Relaxed structures: YTaGe

Films of YTaGe with (100) faces were cut to different thicknesses. Each has the bulk's composition, and bare surfaces. Indices refer to the conventional cell of the ordered crystal (P4/nmm). The in-plane lattice was held at the bulk's, and all atoms relaxed.

The (100) surface of YTaGe (P4/nmm), 4.0 Å film, relaxed in r2SCAN:
6
Lattice="4.0297 0 0 0 7.7844 0 0 0 14.9945" pbc="T T F"
Y 0 5.068 6.465
Ta 2.015 0.185 6.605
Ge 0 1.95 6.706
Ge 2.015 5.834 8.288
Ta 0 7.6 8.39
Y 2.015 2.717 8.529

The (100) surface of YTaGe (P4/nmm), 4.0 Å film, relaxed in PBEsol:
6
Lattice="3.9919 0 0 0 7.721 0 0 0 14.9945" pbc="T T F"
Y 0 5.019 6.497
Ta 1.996 0.163 6.602
Ge 0 1.937 6.677
Ge 1.996 5.784 8.318
Ta 0 7.558 8.392
Y 1.996 2.702 8.497

The (100) surface of YTaGe (P4/nmm), 4.0 Å film, relaxed in r2SCAN+SOC:
6
Lattice="4.0323 0 0 0 7.7749 0 0 0 14.9945" pbc="T T F"
Y 0 5.069 6.464
Ta 2.016 0.185 6.601
Ge 0 1.944 6.703
Ge 2.016 5.83 8.291
Ta 0 7.59 8.394
Y 2.016 2.706 8.53

The (100) surface of YTaGe (P4/nmm), 6.0 Å film, relaxed in r2SCAN:
9
Lattice="4.0297 0 0 0 7.7844 0 0 0 16.9889" pbc="T T F"
Y 0 5.156 6.395
Ge 0 1.873 6.524
Ta 2.015 0.023 6.642
Y 2.015 2.728 8.494
Ge 2.015 5.771 8.494
Ta 0 7.728 8.494
Ta 2.015 0.023 10.347
Ge 0 1.873 10.465
Y 0 5.156 10.594

The (100) surface of YTaGe (P4/nmm), 6.0 Å film, relaxed in PBEsol:
9
Lattice="3.9919 0 0 0 7.721 0 0 0 16.9889" pbc="T T F"
Y 0 5.095 6.434
Ge 0 1.874 6.533
Ta 1.996 0.018 6.665
Y 1.996 2.724 8.494
Ge 1.996 5.718 8.494
Ta 0 7.667 8.494
Ta 1.996 0.018 10.324
Ge 0 1.874 10.456
Y 0 5.095 10.555

The (100) surface of YTaGe (P4/nmm), 6.0 Å film, relaxed in r2SCAN+SOC:
9
Lattice="4.0323 0 0 0 7.7749 0 0 0 16.9889" pbc="T T F"
Y 0 5.151 6.396
Ge 0 1.868 6.523
Ta 2.016 0.024 6.634
Y 2.016 2.722 8.494
Ge 2.016 5.768 8.494
Ta 0 7.718 8.494
Ta 2.016 0.024 10.354
Ge 0 1.868 10.466
Y 0 5.151 10.593

The (100) surface of YTaGe (P4/nmm), 8.0 Å film, relaxed in r2SCAN:
12
Lattice="4.0297 0 0 0 7.7844 0 0 0 18.9834" pbc="T T F"
Y 0 5.275 6.388
Ge 0 1.915 6.477
Ta 2.015 0.146 6.668
Y 2.015 2.746 8.417
Ge 2.015 5.842 8.471
Ta 0 7.768 8.55
Ta 2.015 0.017 10.433
Ge 0 1.942 10.512
Y 0 5.038 10.566
Ta 0 7.638 12.315
Ge 2.015 5.87 12.507
Y 2.015 2.509 12.595

The (100) surface of YTaGe (P4/nmm), 8.0 Å film, relaxed in PBEsol:
12
Lattice="3.9919 0 0 0 7.721 0 0 0 18.9834" pbc="T T F"
Ge 0 1.894 6.502
Y 0 5.183 6.452
Ta 1.996 0.122 6.691
Y 1.996 2.735 8.429
Ge 1.996 5.778 8.489
Ta 0 7.696 8.553
Ta 1.996 0.025 10.43
Ge 0 1.943 10.494
Y 0 4.986 10.554
Ta 0 7.599 12.293
Y 1.996 2.538 12.532
Ge 1.996 5.827 12.481

The (100) surface of YTaGe (P4/nmm), 8.0 Å film, relaxed in r2SCAN+SOC:
12
Lattice="4.0323 0 0 0 7.7749 0 0 0 18.9834" pbc="T T F"
Y 0 5.27 6.386
Ge 0 1.91 6.477
Ta 2.016 0.145 6.663
Y 2.016 2.741 8.418
Ge 2.016 5.837 8.47
Ta 0 7.759 8.549
Ta 2.016 0.016 10.434
Ge 0 1.938 10.513
Y 0 5.034 10.565
Ta 0 7.63 12.32
Ge 2.016 5.865 12.506
Y 2.016 2.505 12.597

The (100) surface of YTaGe (P4/nmm), 10.0 Å film, relaxed in r2SCAN:
15
Lattice="4.0297 0 0 0 7.7844 0 0 0 20.9778" pbc="T T F"
Y 0 5.226 6.381
Ge 0 1.862 6.47
Ta 2.015 0.102 6.656
Y 2.015 2.696 8.433
Ge 2.015 5.802 8.457
Ta 0 7.728 8.561
Ge 0 1.899 10.489
Y 0 5.001 10.489
Ta 2.015 7.735 10.489
Ta 0 7.728 12.416
Y 2.015 2.696 12.545
Ge 2.015 5.802 12.521
Ta 2.015 0.102 14.322
Ge 0 1.862 14.508
Y 0 5.226 14.597

The (100) surface of YTaGe (P4/nmm), 10.0 Å film, relaxed in PBEsol:
15
Lattice="3.9919 0 0 0 7.721 0 0 0 20.9778" pbc="T T F"
Ge 0 1.857 6.507
Y 0 5.147 6.455
Ta 1.996 0.088 6.689
Y 1.996 2.701 8.46
Ge 1.996 5.749 8.484
Ta 0 7.671 8.573
Ge 0 1.902 10.489
Y 0 4.958 10.489
Ta 1.996 7.682 10.489
Ta 0 7.671 12.404
Y 1.996 2.701 12.518
Ge 1.996 5.749 12.494
Ta 1.996 0.088 14.288
Ge 0 1.857 14.47
Y 0 5.147 14.523

The (100) surface of YTaGe (P4/nmm), 10.0 Å film, relaxed in r2SCAN+SOC:
15
Lattice="4.0323 0 0 0 7.7749 0 0 0 20.9778" pbc="T T F"
Y 0 5.222 6.378
Ge 0 1.858 6.469
Ta 2.016 0.1 6.65
Y 2.016 2.691 8.431
Ge 2.016 5.797 8.457
Ta 0 7.719 8.56
Ge 0 1.896 10.489
Y 0 4.998 10.489
Ta 2.016 7.726 10.489
Ta 0 7.719 12.418
Y 2.016 2.691 12.547
Ge 2.016 5.797 12.521
Ta 2.016 0.1 14.328
Ge 0 1.858 14.509
Y 0 5.222 14.6
